Relaxed surfaces of TlNa2VO4 (I-42m)

Miller indices refer to the conventional cell with roughly a = 5.8 Å, c = 7.3 Å. A slab's termination, or an adsorbate's site, needn't be the most stable one. Unless it was free, the lattice is the bulk crystal's, which may come from another functional.

A (101) slab (12 Na, 24 O, 6 Tl and 6 V atoms), relaxed in r2SCAN with the first 18 atoms held:
48
Lattice="5.5068 0 0 0.5308 9.8255 0 0 0 28.4671" pbc="T T F"
Tl 0.531 3.058 11.959
Tl 3.55 7.97 11.959
O 3.171 3.651 12.842
O 0.683 8.564 12.842
Na 3.284 1.366 13.096
Na 0.796 6.278 13.096
O 5.374 1.249 14.055
O 2.886 6.162 14.055
V 3.55 4.587 14.234
V 1.062 9.499 14.234
O 5.255 4.706 14.412
O 2.767 9.619 14.412
Na 0.796 2.895 15.371
Na 3.815 7.807 15.371
O 2.886 3.826 15.625
O 5.905 8.739 15.625
Tl 3.55 1.203 16.508
Tl 1.062 6.115 16.508
Tl 5.77 9.555 7.606
Na 5.619 3.127 8.476
O 2.032 0.041 8.569
O 5.076 5.275 8.642
Na 3.186 7.592 8.564
O 2.177 2.796 9.268
O 4.513 1.268 9.39
O 5.263 7.965 9.43
V 2.768 1.244 9.574
V 5.76 6.318 9.781
O 1.955 6.272 9.866
Na 3.286 4.555 10.439
Na 0.826 9.559 10.751
O 2.31 0.859 11.174
O 5.087 5.84 11.286
O 0.561 1.699 17.233
O 3.619 6.843 17.395
Na 1.246 9.27 17.715
Na 3.68 4.463 17.919
V 0.95 2.473 18.718
O 0.266 4.042 18.743
O 2.644 2.635 18.782
V 3.924 7.51 18.949
O 3.14 9.059 19.123
O 5.645 7.717 19.176
Na 3.667 1.108 19.954
O 0.388 1.404 19.967
Na 1.067 5.738 19.97
O 3.266 6.444 20.06
Tl 1.479 8.986 20.93

A (101) slab (12 Na, 24 O, 6 Tl and 6 V atoms), relaxed in r2SCAN with the first 18 atoms held:
48
Lattice="5.7661 0 0 0 9.3836 0 0 0 28.4671" pbc="T T F"
Tl 2.883 1.149 11.959
Tl 0 5.84 11.959
O 1.888 3.901 12.842
O 4.771 8.593 12.842
Na 0 2.609 13.096
Na 2.883 7.3 13.096
O 0.995 0.767 14.055
O 3.878 5.459 14.055
V 2.883 4.069 14.234
V 0 8.761 14.234
O 3.878 2.679 14.412
O 0.995 7.37 14.412
Na 2.883 0.837 15.371
Na 0 5.529 15.371
O 1.888 4.236 15.625
O 4.771 8.928 15.625
Tl 0 2.297 16.508
Tl 2.883 6.989 16.508
Tl 5.369 9.161 7.525
O 4.28 3.208 8.493
Na 5.429 5.63 8.512
Na 2.549 1.734 8.594
O 1.104 7.489 8.636
O 3.458 9.076 9.249
O 0.426 1.243 9.273
V 5.476 2.805 9.61
O 0.92 3.996 9.552
O 3.554 6.342 9.693
V 2.497 7.68 9.651
Na 2.894 4.325 10.572
Na 5.537 8.876 10.662
O 4.71 2.848 11.158
O 1.844 7.906 11.22
O 4.727 4.923 17.247
O 1.827 0.598 17.309
Na 2.654 3.953 17.805
Na 0.011 8.504 17.895
V 5.38 5.149 18.816
O 0.671 6.487 18.775
V 2.593 0.641 18.857
O 3.803 8.833 18.915
O 3.309 2.202 19.194
O 0.574 3.754 19.218
O 3.987 5.34 19.831
Na 5.432 1.712 19.873
O 1.397 0.238 19.974
Na 2.546 7.199 19.955
Tl 2.486 3.668 20.943

A (101) slab (6 Na, 12 O, 3 Tl and 3 V atoms), relaxed in r2SCAN with the first 8 atoms held:
24
Lattice="5.5068 0 0 2.488 4.9127 0 0 0 27.584" pbc="T T F"
Tl 3.019 1.855 11.959
O 3.682 4.479 12.842
Na 5.772 3.547 13.096
O 4.332 0.446 14.055
V 0.531 0.326 14.234
O 1.194 1.902 14.412
Na 3.284 2.018 15.371
O 3.397 4.304 15.625
Tl 2.705 4.831 7.347
O 6.312 2.196 8.232
Na 2.967 1.721 8.746
O 4.05 3.704 9.127
O 6.644 4.797 9.241
V 5.725 3.328 9.383
Na 0.362 0.185 10.833
O 5.937 2.636 10.908
Tl 5.955 3.693 16.908
O 4.047 1.349 17.361
Na 0.569 0.517 18.502
V 3.578 2.101 18.848
O 1.876 2.367 18.924
O 4.373 3.638 18.908
O 4.184 1.081 20.053
Na 6.149 3.775 20.244
